Relaxed structures from a DFT study of these cases:
- a top Hf atom (originally bonded to 4 O and 3 Cl) carrying 3 hfac (the surface has 3 Cl fewer) on chlorinated monoclinic HfO2(-111), with 9.2 Cl per nm²
- a top Hf atom (originally bonded to 4 O and 3 Cl) carrying 4 hfac (the surface has 4 Cl fewer) on chlorinated monoclinic HfO2(-111), with 9.2 Cl per nm²
- the reaction Hf(hfac)3* + Cl* + Hhfac(g) → Hf(hfac)4* + HCl(g) at a top Hf atom (originally bonded to 4 O and 3 Cl) on chlorinated monoclinic HfO2(-111), with 9.2 Cl per nm²
- the reaction Hf(hfac)4* → Hf vacancy + Hf(hfac)4(g) at a top Hf atom (originally bonded to 4 O and 3 Cl) on chlorinated monoclinic HfO2(-111), with 9.2 Cl per nm²
- the reaction Hf* + 4 Cl* → Hf vacancy + HfCl4(g) at a top Hf atom (originally bonded to 4 O and 3 Cl) on chlorinated monoclinic HfO2(-111), with 9.2 Cl per nm²
- the reaction Hf* + 4 Cl* + 4 Hhfac(g) → Hf vacancy + Hf(hfac)4(g) + 4 HCl(g) at a top Hf atom (originally bonded to 4 O and 3 Cl) on chlorinated monoclinic HfO2(-111), with 9.2 Cl per nm²

They can include metastable forms and reference structures, such as a clean host or a free molecule. Learned potentials proposed many of the starting structures, and made any amorphous part.

A slab (C20Cl20F24H4Hf36O68), relaxed in r2SCAN+rVV10 with the first 42 atoms held:
172
Lattice="11.8704 0 0 -4.9449 11.0328 0 0 0 30" pbc="T T F"
Cl 4.511 2.11 6
Cl -1.092 5.788 6.001
Cl 5.171 9.465 6
Cl -0.351 2.509 6.469
Cl 5.913 6.187 6.468
Cl 0.31 9.863 6.469
Cl 7.944 3.608 6.684
Cl 2.34 7.286 6.684
Cl -3.265 10.963 6.684
Cl 7.888 0.628 6.99
Cl 2.283 4.305 6.99
Cl -3.322 7.982 6.99
O 10.39 0.469 8.192
Hf 9.594 2.335 8.177
O 4.785 4.146 8.191
Hf 3.989 6.012 8.177
O -0.821 7.824 8.192
Hf -1.616 9.69 8.177
Hf 3.752 2.41 8.281
Hf -1.853 6.087 8.281
Hf 4.413 9.765 8.281
O 4.139 0.48 8.472
O -1.466 4.158 8.473
O 4.799 7.835 8.473
Hf 6.124 0.074 8.667
Hf 0.519 3.752 8.666
Hf 6.784 7.429 8.666
O 1.78 2.051 8.759
O 8.045 5.729 8.76
O 2.44 9.406 8.759
Hf 0.452 0.42 8.874
Hf 6.717 4.098 8.874
Hf 1.112 7.775 8.874
O 5.896 2.092 9.122
O 0.29 5.77 9.121
O 6.556 9.447 9.121
O -0.585 2.196 9.509
O 5.681 5.873 9.509
O 0.076 9.551 9.509
O 8.383 2.891 9.671
O 2.777 6.569 9.671
O -2.828 10.246 9.671
O -1.797 6.585 10.346
O 3.724 2.891 10.389
O 4.431 10.252 10.374
O 6.598 0.186 10.736
O 7.295 7.565 10.726
O 0.996 3.843 10.753
O 0.216 0.295 10.98
O 6.503 3.961 10.971
O 0.897 7.653 10.994
Hf 5.399 2.031 11.235
Hf -0.09 5.694 11.247
Hf 6.12 9.369 11.276
O 4.191 0.417 11.535
O -1.394 4.087 11.548
O 4.922 7.741 11.579
Hf -0.313 2.299 11.669
Hf 8.517 3.511 11.693
O 4.014 5.345 11.73
Hf 5.962 5.923 11.654
Hf 2.924 7.159 11.739
Hf 0.404 9.653 11.677
Hf -2.7 10.838 11.696
Hf -2.786 7.456 11.841
O -1.541 9.066 11.839
Hf 8.38 0.053 11.891
O 9.623 1.706 11.889
Hf 2.759 3.787 11.975
O 8.135 5.551 12.226
O 2.457 9.189 12.304
O 1.685 1.804 12.356
O 7.174 1.95 12.452
O 1.64 5.601 12.503
O -3.987 9.312 12.525
O -1.045 6.546 12.807
O 4.517 2.93 12.866
O 5.167 10.261 12.856
O 5.983 5.505 13.6
O 0.494 10.106 13.679
O -0.345 2.644 13.808
O 3.31 7.276 13.775
O -2.372 10.94 13.844
O 8.568 3.601 13.875
O -3.139 7.372 13.914
O 7.974 0.035 13.984
O 2.359 3.675 14.072
Hf 7.788 5.585 14.343
Hf 1.426 1.634 14.482
Hf 7.49 1.917 14.483
O 0.913 7.475 14.523
Hf 2.34 8.979 14.527
Hf -0.989 6.986 14.723
Hf -3.466 9.288 14.673
O -4.771 10.916 14.727
Hf 2.414 5.791 14.764
Hf 5.049 10.813 14.806
Hf 4.342 3.216 14.853
O 5.632 1.493 14.989
O -1.481 8.875 15.044
Hf -0.673 10.895 15.136
O -2.183 5.358 15.228
O 9.307 1.636 15.425
Hf 10.329 3.425 15.381
O 3.215 1.696 15.485
O 4.098 9.337 15.466
O 3.943 4.947 15.608
Cl 6.908 7.644 15.95
Cl 6.728 3.91 16.098
Cl 0.35 5.17 16.108
Cl 0.394 2.191 16.659
Cl 1.052 9.985 16.668
Cl 2.66 7.251 16.78
Cl -2.72 10.405 16.904
F 5.519 10.922 17.279
F -1.671 7.249 17.572
Cl 9.676 3.631 17.708
F 5.282 1.804 18.033
H 8.628 1.445 18.444
F 2.21 4.046 18.417
F 5.899 9.173 18.516
C 5.407 10.39 18.551
C 8.177 0.572 18.9
C -1.657 7.273 18.947
H 0.011 5.151 19.037
C 3.953 10.429 19.047
F 6.785 2.966 19.091
C 6.015 1.881 19.176
F 3.972 5.061 19.161
F 11.122 0.124 19.327
C 6.854 0.601 19.35
F -2.289 8.371 19.328
C 2.698 4.799 19.416
C 0.497 6.055 19.378
F -2.344 6.216 19.367
C -0.205 7.245 19.444
C 1.875 6.084 19.621
O 3.58 9.373 19.626
O 0.235 8.365 19.837
O 1.288 10.688 19.884
O 2.532 7.064 20.035
F 5.168 2.032 20.184
F 2.628 4.07 20.544
Hf 1.956 8.928 20.986
F 8.812 2.131 21.621
F 5.932 6.711 21.649
F 2.97 0.172 21.733
O 2.888 10.664 21.961
F -0.925 5.046 22.101
O 3.623 8.143 22.103
O 1.127 7.322 22.233
O 0.403 9.85 22.154
C 4.082 10.903 22.282
C 4.759 8.617 22.37
C 5.101 9.964 22.423
C 9.309 1.35 22.587
C -0.701 9.423 22.584
F 10.619 1.6 22.693
C -0.026 7.136 22.7
C 5.808 7.542 22.686
H 6.103 10.27 22.677
C -1.028 8.096 22.835
F 7.015 8.073 22.94
C -1.718 10.537 22.862
C -0.336 5.69 23.127
H -1.994 7.832 23.234
F -2.88 10.056 23.332
F 0.768 5.031 23.454
F 8.722 1.691 23.741
F 3.715 0.364 23.76
F 5.434 6.831 23.755
F -1.182 5.653 24.166

A slab (C20Cl20F24H4Hf36O68), relaxed in r2SCAN+rVV10 with the first 42 atoms held:
172
Lattice="11.8704 0 0 -4.9449 11.0328 0 0 0 30" pbc="T T F"
Cl 4.511 2.11 6
Cl -1.092 5.788 6.001
Cl 5.171 9.465 6
Cl -0.351 2.509 6.469
Cl 5.913 6.187 6.468
Cl 0.31 9.863 6.469
Cl 7.944 3.608 6.684
Cl 2.34 7.286 6.684
Cl -3.265 10.963 6.684
Cl 7.888 0.628 6.99
Cl 2.283 4.305 6.99
Cl -3.322 7.982 6.99
O 10.39 0.469 8.192
Hf 9.594 2.335 8.177
O 4.785 4.146 8.191
Hf 3.989 6.012 8.177
O -0.821 7.824 8.192
Hf -1.616 9.69 8.177
Hf 3.752 2.41 8.281
Hf -1.853 6.087 8.281
Hf 4.413 9.765 8.281
O 4.139 0.48 8.472
O -1.466 4.158 8.473
O 4.799 7.835 8.473
Hf 6.124 0.074 8.667
Hf 0.519 3.752 8.666
Hf 6.784 7.429 8.666
O 1.78 2.051 8.759
O 8.045 5.729 8.76
O 2.44 9.406 8.759
Hf 0.452 0.42 8.874
Hf 6.717 4.098 8.874
Hf 1.112 7.775 8.874
O 5.896 2.092 9.122
O 0.29 5.77 9.121
O 6.556 9.447 9.121
O -0.585 2.196 9.509
O 5.681 5.873 9.509
O 0.076 9.551 9.509
O 8.383 2.891 9.671
O 2.777 6.569 9.671
O -2.828 10.246 9.671
O -1.799 6.588 10.343
O 3.724 2.894 10.388
O 4.43 10.246 10.376
O 6.6 0.188 10.737
O 7.294 7.565 10.726
O 0.994 3.843 10.752
O 0.217 0.297 10.982
O 6.503 3.96 10.967
O 0.896 7.653 10.993
Hf 5.397 2.034 11.238
Hf -0.088 5.692 11.242
Hf 6.117 9.368 11.275
O 4.192 0.416 11.527
O -1.398 4.088 11.542
O 4.925 7.737 11.593
Hf -0.315 2.302 11.675
Hf 8.516 3.509 11.693
O 4.009 5.346 11.727
Hf 5.955 5.914 11.654
Hf 2.921 7.161 11.744
Hf 0.406 9.653 11.674
Hf -2.696 10.842 11.691
Hf -2.785 7.455 11.838
O -1.539 9.065 11.843
Hf 8.38 0.053 11.895
O 9.621 1.707 11.887
Hf 2.756 3.788 11.976
O 8.131 5.556 12.228
O 2.454 9.189 12.306
O 1.688 1.809 12.354
O 7.174 1.956 12.457
O 1.635 5.605 12.499
O -3.983 9.312 12.521
O -1.05 6.538 12.799
O 4.501 2.921 12.865
O 5.171 10.261 12.856
O 5.981 5.402 13.585
O 0.492 10.113 13.678
O -0.338 2.661 13.809
O 3.303 7.276 13.78
O -2.364 10.941 13.837
O 8.576 3.605 13.879
O -3.127 7.369 13.92
O 7.974 0.038 13.98
O 2.359 3.693 14.076
Hf 7.785 5.576 14.332
Hf 1.428 1.648 14.473
Hf 7.501 1.92 14.49
O 0.904 7.479 14.52
Hf 2.331 8.988 14.537
Hf -3.462 9.303 14.643
Hf -0.998 6.986 14.709
O -4.758 10.941 14.718
Hf 2.399 5.8 14.773
Hf 5.057 10.805 14.808
Hf 4.351 3.238 14.856
O 5.637 1.515 14.99
O -1.484 8.872 15.066
Hf -0.661 10.907 15.134
O -2.199 5.37 15.252
O 9.33 1.625 15.402
Hf 10.327 3.432 15.41
O 3.221 1.702 15.466
O 4.074 9.348 15.471
O 3.928 4.962 15.624
Cl 6.711 7.727 15.731
Cl 6.735 3.925 16.116
Cl 0.329 5.211 16.158
Cl 0.419 2.224 16.664
Cl 1.064 10.056 16.683
Cl 2.654 7.274 16.78
Cl -2.706 10.407 16.908
F 5.719 10.754 17.201
Cl 9.611 3.531 17.695
F -3.018 6.896 17.823
F 4.421 2.993 17.953
F 3.772 10.747 18.193
H 7.47 9.428 18.444
C 5.056 10.589 18.421
F 0.168 7.739 18.827
F 2.642 2.185 18.9
C 6.725 8.795 18.902
H 1.232 4.139 19.05
C 5.409 9.218 19.018
C 3.704 2.963 19.109
F -0.563 5.715 19.068
C 8.499 7.027 19.119
F 10.443 0.532 19.203
C 7.046 7.501 19.283
C 2 4.814 19.395
C 3.317 4.393 19.517
C 0.254 6.639 19.576
O 4.465 8.625 19.598
F 8.688 5.865 19.723
C 1.699 6.143 19.683
F -2.55 7.941 19.665
O 6.26 6.658 19.785
O 4.288 5.077 19.933
F 4.471 2.399 20.035
O 2.494 7.027 20.089
F -0.185 6.943 20.814
Hf 4.467 6.949 20.982
F -4.078 10.235 21.581
F 7.468 3.528 21.848
O 5.938 8.291 21.899
F 1.649 10.579 21.936
O 3.435 8.484 22.094
O 5.728 5.643 22.155
C 7.104 8.103 22.338
O 3.191 5.829 22.35
F 0.881 4.242 22.477
C 6.932 5.718 22.512
C 7.699 6.876 22.608
C -3.988 9.397 22.619
C 2.383 8.51 22.782
C 7.55 4.362 22.887
H 8.719 6.826 22.948
F -2.691 9.163 22.854
C 2.162 6.133 23.011
C 1.882 9.93 23.081
F 8.838 4.475 23.234
C 1.683 7.411 23.269
C 1.382 4.916 23.526
F 7.367 10.008 23.694
F 0.749 9.926 23.797
F 2.807 10.609 23.769
F 6.885 3.823 23.916
H 0.788 7.551 23.851
F 2.18 4.093 24.207
F 0.359 5.262 24.317

A slab (C20Cl20F24H4Hf36O68), relaxed in r2SCAN+rVV10 with the first 42 atoms held:
172
Lattice="11.8704 0 0 -4.9449 11.0328 0 0 0 30" pbc="T T F"
Cl 4.511 2.11 6
Cl -1.092 5.788 6.001
Cl 5.171 9.465 6
Cl -0.351 2.509 6.469
Cl 5.913 6.187 6.468
Cl 0.31 9.863 6.469
Cl 7.944 3.608 6.684
Cl 2.34 7.286 6.684
Cl -3.265 10.963 6.684
Cl 7.888 0.628 6.99
Cl 2.283 4.305 6.99
Cl -3.322 7.982 6.99
O 10.39 0.469 8.192
Hf 9.594 2.335 8.177
O 4.785 4.146 8.191
Hf 3.989 6.012 8.177
O -0.821 7.824 8.192
Hf -1.616 9.69 8.177
Hf 3.752 2.41 8.281
Hf -1.853 6.087 8.281
Hf 4.413 9.765 8.281
O 4.139 0.48 8.472
O -1.466 4.158 8.473
O 4.799 7.835 8.473
Hf 6.124 0.074 8.667
Hf 0.519 3.752 8.666
Hf 6.784 7.429 8.666
O 1.78 2.051 8.759
O 8.045 5.729 8.76
O 2.44 9.406 8.759
Hf 0.452 0.42 8.874
Hf 6.717 4.098 8.874
Hf 1.112 7.775 8.874
O 5.896 2.092 9.122
O 0.29 5.77 9.121
O 6.556 9.447 9.121
O -0.585 2.196 9.509
O 5.681 5.873 9.509
O 0.076 9.551 9.509
O 8.383 2.891 9.671
O 2.777 6.569 9.671
O -2.828 10.246 9.671
O -1.798 6.583 10.347
O 3.724 2.891 10.387
O 4.43 10.251 10.373
O 6.599 0.188 10.737
O 7.296 7.562 10.727
O 0.993 3.842 10.752
O 0.217 0.296 10.979
O 6.504 3.962 10.971
O 0.897 7.653 10.994
Hf 5.4 2.032 11.235
Hf -0.091 5.694 11.247
Hf 6.12 9.369 11.274
O 4.192 0.418 11.534
O -1.395 4.088 11.553
O 4.923 7.741 11.581
Hf -0.314 2.3 11.671
Hf 8.516 3.509 11.695
O 4.015 5.344 11.728
Hf 5.963 5.923 11.657
Hf 2.924 7.157 11.739
Hf 0.404 9.653 11.675
Hf -2.699 10.839 11.694
Hf -2.785 7.455 11.843
O -1.542 9.066 11.836
Hf 8.381 0.054 11.892
O 9.621 1.707 11.885
Hf 2.757 3.788 11.972
O 8.137 5.545 12.233
O 2.459 9.187 12.304
O 1.683 1.805 12.357
O 7.175 1.954 12.459
O 1.638 5.599 12.498
O -3.985 9.312 12.522
O -1.041 6.553 12.81
O 4.513 2.933 12.859
O 5.173 10.269 12.851
O 5.985 5.513 13.604
O 0.494 10.1 13.675
O -0.348 2.64 13.81
O 3.307 7.269 13.772
O -2.374 10.946 13.844
O 8.57 3.597 13.892
O -3.146 7.369 13.913
O 7.978 0.034 13.982
O 2.36 3.673 14.071
Hf 7.789 5.583 14.35
Hf 1.42 1.634 14.482
Hf 7.492 1.91 14.495
O 0.92 7.468 14.54
Hf 2.342 8.979 14.524
Hf -0.98 6.986 14.726
Hf -3.466 9.285 14.664
O -4.768 10.908 14.72
Hf 4.335 3.21 14.845
Hf 2.421 5.789 14.773
Hf 5.055 10.804 14.804
O 5.62 1.493 14.967
O -1.48 8.877 15.027
Hf -0.672 10.891 15.132
O -2.175 5.371 15.228
O 9.31 1.621 15.444
Hf 10.318 3.423 15.394
O 4.11 9.308 15.425
O 3.207 1.694 15.497
O 3.947 4.938 15.615
Cl 6.908 7.664 15.956
Cl 6.709 3.885 16.1
Cl 0.369 5.118 16.105
Cl 0.338 2.132 16.663
Cl 1.098 10.062 16.659
Cl 2.651 7.233 16.795
Cl -2.711 10.381 16.914
F 5.694 10.491 17.314
F -0.806 7.613 17.502
Cl 9.638 3.711 17.699
F 3.669 11.001 17.938
C 4.892 10.802 18.4
F 7.027 5.966 18.574
F 2.501 3.13 18.812
F 10.308 0.906 18.894
C -0.712 7.792 18.856
F -0.699 9.093 19.095
H -0.371 5.162 19.182
F 6.742 3.929 19.273
C 0.55 7.098 19.406
F -1.817 7.266 19.384
C 0.511 5.707 19.49
O 3.941 8.922 19.497
C 4.929 9.694 19.47
F 0.523 2.948 19.698
C 6.926 5.204 19.656
O 1.496 7.858 19.737
C 1.726 3.509 19.844
C 1.655 5.038 19.893
O 5.046 6.582 20.136
H 6.859 10.364 20.123
F 8.086 5.267 20.33
O 2.727 5.572 20.288
C 6.019 9.721 20.338
F 6.557 0.77 20.568
C 5.759 5.639 20.559
F 2.278 3.032 20.965
Hf 3.257 7.514 21.013
C 5.965 9.039 21.546
O 2.594 9.475 21.658
C 6.304 0.426 21.839
C 5.628 4.931 21.753
H 6.315 4.125 21.963
O 4.985 8.397 22.006
F -3.697 9.832 22.033
C 1.466 9.933 21.985
F 5.091 0.887 22.161
F -1.313 6.41 22.224
O 1.506 7.124 22.269
F 7.688 7.764 22.469
C 7.198 9.017 22.458
C 0.382 9.202 22.452
F 7.205 1.036 22.619
O 3.814 6.195 22.609
C 0.519 7.825 22.612
C 4.663 5.267 22.688
H -0.526 9.699 22.752
C -0.643 7.024 23.218
F 6.885 9.353 23.709
F -1.507 7.808 23.873
F 3.367 3.823 24.011
C 4.55 4.452 23.982
F 5.513 3.527 24.089
F -0.196 6.093 24.056
F 4.623 5.254 25.048

A slab (C20Cl20F24H4Hf36O68), relaxed in r2SCAN+rVV10 with the first 42 atoms held:
172
Lattice="11.8704 0 0 -4.9449 11.0328 0 0 0 30" pbc="T T F"
Cl 4.511 2.11 6
Cl -1.092 5.788 6.001
Cl 5.171 9.465 6
Cl -0.351 2.509 6.469
Cl 5.913 6.187 6.468
Cl 0.31 9.863 6.469
Cl 7.944 3.608 6.684
Cl 2.34 7.286 6.684
Cl -3.265 10.963 6.684
Cl 7.888 0.628 6.99
Cl 2.283 4.305 6.99
Cl -3.322 7.982 6.99
O 10.39 0.469 8.192
Hf 9.594 2.335 8.177
O 4.785 4.146 8.191
Hf 3.989 6.012 8.177
O -0.821 7.824 8.192
Hf -1.616 9.69 8.177
Hf 3.752 2.41 8.281
Hf -1.853 6.087 8.281
Hf 4.413 9.765 8.281
O 4.139 0.48 8.472
O -1.466 4.158 8.473
O 4.799 7.835 8.473
Hf 6.124 0.074 8.667
Hf 0.519 3.752 8.666
Hf 6.784 7.429 8.666
O 1.78 2.051 8.759
O 8.045 5.729 8.76
O 2.44 9.406 8.759
Hf 0.452 0.42 8.874
Hf 6.717 4.098 8.874
Hf 1.112 7.775 8.874
O 5.896 2.092 9.122
O 0.29 5.77 9.121
O 6.556 9.447 9.121
O -0.585 2.196 9.509
O 5.681 5.873 9.509
O 0.076 9.551 9.509
O 8.383 2.891 9.671
O 2.777 6.569 9.671
O -2.828 10.246 9.671
O 3.772 2.89 10.391
O -1.827 6.588 10.37
O 4.411 10.27 10.399
O 1.026 3.862 10.733
O 7.274 7.548 10.742
O 6.615 0.216 10.751
O 0.213 0.276 10.984
O 6.5 3.947 10.989
O 0.889 7.657 10.989
Hf -0.13 5.689 11.23
Hf 5.452 2.05 11.284
Hf 6.098 9.362 11.255
O 4.204 0.413 11.52
O -1.386 4.078 11.469
O 4.862 7.766 11.502
Hf -0.273 2.291 11.642
Hf 0.361 9.674 11.631
Hf 8.545 3.47 11.673
Hf 5.973 5.96 11.679
Hf 2.924 7.19 11.735
Hf -2.69 10.826 11.679
O 4.016 5.38 11.822
O -1.551 9.031 11.839
O 9.669 1.668 11.854
Hf 2.8 3.766 11.944
Hf -2.83 7.411 11.919
Hf 8.379 0.073 11.966
O 8.113 5.46 12.237
O 1.772 1.784 12.278
O 2.356 9.241 12.314
O 1.613 5.617 12.487
O -3.993 9.281 12.481
O 7.246 1.931 12.567
O -1.066 6.55 12.836
O 4.558 2.936 12.89
O 5.117 10.151 12.902
O -0.176 2.76 13.637
O 6.073 6.137 13.61
O 8.896 3.612 13.812
O 3.086 7.375 13.81
O 0.425 10.106 13.759
O -2.371 10.888 13.791
O 2.38 3.65 13.995
O -3.257 7.314 14.006
O 3.082 11.018 14.124
Hf 1.539 1.678 14.399
Hf 7.716 5.358 14.371
O 0.183 0.085 14.517
Hf 2.084 9.026 14.458
Hf 7.819 2.031 14.646
Hf 2.051 5.694 14.574
Hf -3.535 9.315 14.554
O 6.493 3.709 14.744
Hf -1.084 6.87 14.773
Hf 5.174 10.675 14.824
Hf 4.438 3.421 14.892
O 0.884 7.478 14.92
O 9.791 1.56 15.037
O 0.14 5.112 15.085
O -1.62 8.818 15.068
O 3.441 1.66 15.221
Hf -1.274 3.611 15.169
Hf -0.812 10.723 15.278
O -2.299 5.418 15.42
O 3.724 5.133 15.466
Cl 6.256 8.466 15.518
Cl 6.013 1.348 16.22
Cl 3.564 9.394 16.429
F 7.12 5.881 16.531
Cl 0.545 2.578 16.599
Cl -2.92 10.572 16.777
Cl 8.652 3.129 16.89
Cl 0.47 9.529 16.946
F 3.755 3.157 17.362
H 5.893 4.17 17.507
F 5.855 10.938 17.489
C 7.493 6.243 17.9
F 7.452 7.553 17.915
F 8.745 5.858 18.046
F 2.72 5.769 18.118
C 5.807 4.506 18.528
F 1.904 7.699 18.648
C 3.907 2.86 18.727
F -1.681 8.082 18.745
C 10.901 0.366 18.806
F 4.339 1.598 18.778
F 10.366 1.581 18.814
C 6.543 5.595 18.908
F 0.324 0.468 19.064
C 2.172 6.478 19.137
F 2.695 2.914 19.24
C 4.881 3.86 19.407
F 1.008 5.893 19.438
O 5.823 9.281 19.78
C 5.287 10.424 19.776
F -1.794 9.925 19.88
O 6.602 6.173 20.024
O 4.238 7.121 20.008
C -1.618 8.608 20
C 3.143 6.589 20.318
H 8.809 0.856 20.418
F -0.38 8.39 20.45
O 4.742 4 20.605
O 8.005 8.329 20.566
C 4.244 10.889 20.55
C -2.706 7.963 20.869
Hf 5.973 7.773 21.336
C 3.676 10.045 21.52
C 2.737 6.109 21.554
H 1.762 5.666 21.672
C -2.329 7.02 21.817
O 4.09 8.92 21.849
F 6.937 0.675 21.863
H -1.287 6.801 21.982
F 1.436 9.625 22.099
C 2.426 10.511 22.284
C 8.564 6.336 22.54
O 7.324 6.5 22.487
C 3.635 6.091 22.618
O 4.809 6.538 22.619
F 8.673 4.02 22.904
Cl 6.654 9.393 22.975
C 8.999 5.196 23.474
F 2.682 10.589 23.587
F -1.547 5.19 23.685
F 1.937 5.047 23.929
C 3.221 5.438 23.944
F 3.981 4.366 24.179
F 8.386 5.274 24.649
F 3.381 6.303 24.947

A slab (C20Cl20F24H4Hf36O68), relaxed in r2SCAN+rVV10 with the first 42 atoms held:
172
Lattice="11.8704 0 0 -4.9449 11.0328 0 0 0 30" pbc="T T F"
Cl 4.511 2.11 6
Cl -1.092 5.788 6.001
Cl 5.171 9.465 6
Cl -0.351 2.509 6.469
Cl 5.913 6.187 6.468
Cl 0.31 9.863 6.469
Cl 7.944 3.608 6.684
Cl 2.34 7.286 6.684
Cl -3.265 10.963 6.684
Cl 7.888 0.628 6.99
Cl 2.283 4.305 6.99
Cl -3.322 7.982 6.99
O 10.39 0.469 8.192
Hf 9.594 2.335 8.177
O 4.785 4.146 8.191
Hf 3.989 6.012 8.177
O -0.821 7.824 8.192
Hf -1.616 9.69 8.177
Hf 3.752 2.41 8.281
Hf -1.853 6.087 8.281
Hf 4.413 9.765 8.281
O 4.139 0.48 8.472
O -1.466 4.158 8.473
O 4.799 7.835 8.473
Hf 6.124 0.074 8.667
Hf 0.519 3.752 8.666
Hf 6.784 7.429 8.666
O 1.78 2.051 8.759
O 8.045 5.729 8.76
O 2.44 9.406 8.759
Hf 0.452 0.42 8.874
Hf 6.717 4.098 8.874
Hf 1.112 7.775 8.874
O 5.896 2.092 9.122
O 0.29 5.77 9.121
O 6.556 9.447 9.121
O -0.585 2.196 9.509
O 5.681 5.873 9.509
O 0.076 9.551 9.509
O 8.383 2.891 9.671
O 2.777 6.569 9.671
O -2.828 10.246 9.671
O 3.772 2.911 10.371
O -1.874 6.583 10.406
O 4.444 10.284 10.387
O 6.622 0.204 10.743
O 1.002 3.85 10.726
O 7.284 7.552 10.746
O 0.231 0.275 10.996
O 6.489 3.974 10.966
O 0.878 7.646 10.99
Hf 5.467 2.007 11.236
Hf -0.169 5.698 11.239
Hf 6.106 9.372 11.271
O 4.848 7.757 11.399
O 4.207 0.4 11.481
O -1.409 4.096 11.517
Hf -0.284 2.291 11.636
Hf 5.977 5.965 11.573
Hf 8.509 3.521 11.728
Hf 2.915 7.193 11.713
Hf 0.386 9.652 11.659
Hf -2.676 10.81 11.695
O -1.556 9.029 11.836
Hf 8.39 0.096 11.948
O 9.659 1.707 11.857
Hf 2.79 3.755 11.924
O 4.062 5.355 11.857
Hf -2.834 7.415 12.005
O 1.779 1.808 12.299
O 2.441 9.206 12.264
O 7.936 5.527 12.374
O 1.586 5.569 12.446
O 7.232 1.992 12.489
O -3.963 9.263 12.561
O 4.513 2.822 12.831
O -1.075 6.581 12.876
O 5.154 10.162 12.885
O -0.165 2.726 13.646
O 0.469 10.062 13.674
O 3.024 7.243 13.755
O -2.284 10.951 13.818
O 8.868 3.64 13.862
O 7.973 0.047 14.01
O 2.537 3.731 14.037
Cl 5.787 6.745 13.962
O -3.19 7.327 14.169
Hf 1.515 1.671 14.416
Hf 1.919 5.693 14.519
Hf 2.244 9.031 14.48
O 0.266 0.086 14.57
Hf 7.649 2.006 14.631
O 6.457 3.846 14.606
Hf 7.803 5.394 14.717
Hf -3.412 9.368 14.677
Hf 4.547 3.163 14.779
Hf 5.118 10.622 14.836
O 0.081 5.048 14.884
Hf -1.06 6.895 14.852
O 9.711 1.532 15.038
O 0.92 7.453 15.037
O 5.727 1.455 15.089
Hf -1.339 3.504 15.137
O -1.464 8.888 15.1
Hf -0.633 10.893 15.19
O 3.308 1.711 15.427
O -2.223 5.362 15.579
O 3.835 9.279 15.554
Cl 6.572 8.879 16.154
Cl 3.68 5.151 16.264
Cl 0.445 2.538 16.65
Cl 1.07 9.959 16.745
Cl 8.357 2.971 16.895
Cl 6.992 5.913 16.917
Cl -2.6 10.557 16.942
F -0.76 7.248 17.352
F 10.146 0.184 17.482
F 0.61 5.565 17.553
C -0.082 6.455 18.253
F 3.279 2.248 18.403
F 5.143 3.35 18.351
F 8.253 0.144 18.551
C 4.601 10.962 18.685
F -3.108 7.96 18.929
F -1.006 5.811 18.959
H 7.022 9.863 19.074
C 4.165 2.927 19.15
O 2.04 6.922 19.158
C 0.836 7.278 19.172
C 4.903 9.533 19.167
C 6.231 9.177 19.343
O 3.891 8.815 19.393
F 10.054 0.816 19.546
O 3.953 5.227 19.708
C 6.531 7.89 19.778
H -0.793 8.52 19.798
C 3.47 4.086 19.892
C 8.009 7.503 19.939
F 4.69 2.07 20.039
C 0.237 8.244 19.969
F 8.176 6.196 20.051
O 5.704 7.015 20.138
H 2.057 2.716 20.737
C 2.389 3.742 20.706
Hf 3.605 7.125 20.694
C 0.957 8.835 21.001
F -3.394 8.083 21.073
O 2.12 8.539 21.379
F -0.919 10.265 21.382
C 1.739 4.698 21.474
O 2.022 5.924 21.575
F 6.006 0.021 21.777
C 0.306 9.953 21.828
F -0.552 4.997 21.902
O 4.582 8.528 22.035
F 0.224 2.994 22.198
O 4.479 5.884 22.236
C 0.517 4.294 22.308
F 6.36 10.561 22.282
F 6.232 3.837 22.684
C 5.541 8.418 22.846
C 5.458 6.032 23.014
F 0.198 9.577 23.108
C 6.074 7.233 23.343
C 6.1 9.766 23.327
F 0.727 4.568 23.599
C 5.932 4.716 23.645
H 6.904 7.253 24.03
F 7.229 9.622 24.031
F 5.196 10.375 24.103
F 4.953 4.196 24.396
F 7.01 4.882 24.417
